Relaxed surfaces of SrLa2Cu6 (P6/mmm)

Miller indices refer to the conventional cell with roughly a = 4.3 Å, c = 12.1 Å. A slab's termination, or an adsorbate's site, needn't be the most stable one. Unless it was free, the lattice is the bulk crystal's, which may come from another functional.

A (0001) slab with Sr beyond the crystal's formula (Cu6La2Sr2), relaxed in r2SCAN:
10
Lattice="4.2772 0 0 -2.1386 3.7041 0 0 0 27.6912" pbc="T T F"
Sr 0 0 7.974
Cu 2.139 1.235 9.927
Cu 0 2.469 9.927
La 0 0 11.908
Cu 2.139 1.235 13.846
Cu 0 2.469 13.846
La 0 0 15.783
Cu 2.139 1.235 17.764
Cu 0 2.469 17.764
Sr 0 0 19.718

A (0001) slab with Cu2Sr2 beyond the crystal's formula (Cu8La2Sr3), relaxed in r2SCAN:
13
Lattice="4.2772 0 0 -2.1386 3.7041 0 0 0 31.5988" pbc="T T F"
Sr 0 0 7.79
Cu 2.139 1.235 9.746
Cu 0 2.469 9.746
La 0 0 11.736
Cu 2.139 1.235 13.652
Cu 0 2.469 13.652
Sr 0 0 15.799
Cu 2.139 1.235 17.947
Cu 0 2.469 17.947
La 0 0 19.863
Cu 2.139 1.235 21.853
Cu 0 2.469 21.853
Sr 0 0 23.809

A (0001) slab with Cu4Sr3 beyond the crystal's formula (Cu10La2Sr4), relaxed in r2SCAN:
16
Lattice="4.2772 0 0 -2.1386 3.7041 0 0 0 35.8349" pbc="T T F"
Sr 0 0 7.846
Cu 2.139 1.235 9.737
Cu 0 2.469 9.737
Sr 0 0 11.89
Cu 2.139 1.235 14.057
Cu 0 2.469 14.057
La 0 0 15.963
Cu 2.139 1.235 17.917
Cu 0 2.469 17.917
La 0 0 19.872
Cu 2.139 1.235 21.778
Cu 0 2.469 21.778
Sr 0 0 23.945
Cu 2.139 1.235 26.098
Cu 0 2.469 26.098
Sr 0 0 27.989
